Relaxed surfaces of BeTe (P63mc)

Miller indices refer to the conventional cell with roughly a = 4.0 Å, c = 6.5 Å. A slab's termination, or an adsorbate's site, needn't be the most stable one. Unless it was free, the lattice is the bulk crystal's, which may come from another functional.

A (10-10) slab (14 Be and 14 Te atoms), relaxed in r2SCAN with the first 8 atoms held:
28
Lattice="3.9866 0 0 0 6.5816 0 0 0 36.126" pbc="T T F"
Be 0 3.292 15.186
Te 0 5.751 15.186
Be 0 0.001 17.488
Te 0 2.46 17.488
Be 1.993 3.292 18.638
Te 1.993 5.751 18.638
Be 1.993 0.001 20.94
Te 1.993 2.46 20.94
Te 1.993 2.539 7.008
Be 1.993 0.331 7.679
Be 0 3.226 8.229
Te 0 5.746 8.268
Be 0 0.023 10.614
Te 0 2.473 10.581
Be 1.993 3.287 11.733
Te 1.993 5.752 11.74
Be 1.993 0.008 14.043
Te 1.993 2.463 14.039
Be 0 3.298 22.083
Te 0 5.753 22.087
Te 0 2.461 24.386
Be 0 6.578 24.393
Be 1.993 3.314 25.512
Te 1.993 5.764 25.545
Te 1.993 2.455 27.858
Be 1.993 6.517 27.897
Be 0 3.622 28.447
Te 0 5.83 29.118

A (11-20) slab (20 Be and 20 Te atoms), relaxed in r2SCAN with the first 16 atoms held:
40
Lattice="6.5816 0 0 0 6.905 0 0 0 32.1998" pbc="T T F"
Be 3.292 2.302 13.11
Te 5.751 2.302 13.11
Be 0.001 4.603 13.11
Te 2.46 4.603 13.11
Be 0.001 1.151 15.103
Te 2.46 1.151 15.103
Be 3.292 5.754 15.103
Te 5.751 5.754 15.103
Be 3.292 2.302 17.097
Te 5.751 2.302 17.097
Be 0.001 4.603 17.097
Te 2.46 4.603 17.097
Be 0.001 1.151 19.09
Te 2.46 1.151 19.09
Be 3.292 5.754 19.09
Te 5.751 5.754 19.09
Te 2.484 1.213 7.009
Te 5.775 5.692 7.009
Be 0.242 0.808 7.612
Be 3.532 6.097 7.612
Be 3.283 2.266 9.064
Te 5.752 2.317 9.12
Te 2.461 4.588 9.12
Be 6.574 4.639 9.064
Be 0.004 1.151 11.126
Te 2.464 1.155 11.109
Be 3.294 5.754 11.126
Te 5.755 5.75 11.109
Be 3.294 2.301 21.073
Te 5.755 2.298 21.09
Be 0.004 4.604 21.073
Te 2.464 4.607 21.09
Te 2.461 1.135 23.08
Be 6.574 1.187 23.135
Be 3.283 5.718 23.135
Te 5.752 5.77 23.08
Be 3.532 2.644 24.588
Be 0.242 4.261 24.588
Te 5.775 2.239 25.19
Te 2.484 4.666 25.19

A (21-30) slab (24 Be and 24 Te atoms), relaxed in r2SCAN with the first 20 atoms held:
48
Lattice="6.5816 0 0 0 10.5476 0 0 0 29.0492" pbc="T T F"
Be 3.292 6.781 11.48
Te 5.751 6.781 11.48
Be 0.001 2.26 12.35
Te 2.46 2.26 12.35
Be 3.292 0 12.785
Te 5.751 0 12.785
Be 0.001 6.027 13.655
Te 2.46 6.027 13.655
Be 3.292 3.767 14.09
Te 5.751 3.767 14.09
Be 0.001 9.794 14.96
Te 2.46 9.794 14.96
Be 3.292 7.534 15.395
Te 5.751 7.534 15.395
Be 0.001 3.014 16.265
Te 2.46 3.014 16.265
Be 3.292 0.753 16.699
Te 5.751 0.753 16.699
Be 0.001 6.781 17.569
Te 2.46 6.781 17.569
Te 2.495 8.335 7.013
Te 5.776 5.952 7.468
Be 0.264 8.038 7.677
Be 3.531 6.462 7.985
Te 2.511 1.551 8.3
Be 3.222 9.831 8.817
Te 5.729 9.802 8.846
Be 0.292 1.337 8.938
Te 2.462 5.249 9.74
Be 6.577 5.306 9.681
Be 3.274 2.946 10.127
Te 5.749 3.031 10.167
Te 2.463 9.045 11.038
Be 0.008 9.035 11.062
Be 3.299 4.526 17.987
Te 5.754 4.517 18.012
Be 6.565 0.068 18.922
Te 2.458 10.53 18.882
Te 5.753 8.312 19.309
Be 3.287 8.256 19.368
Be 3.582 1.677 20.111
Be 6.512 3.73 20.232
Te 2.438 3.759 20.203
Te 5.801 1.462 20.749
Be 0.241 7.1 21.064
Be 3.555 5.523 21.372
Te 2.485 7.609 21.581
Te 5.786 5.226 22.037
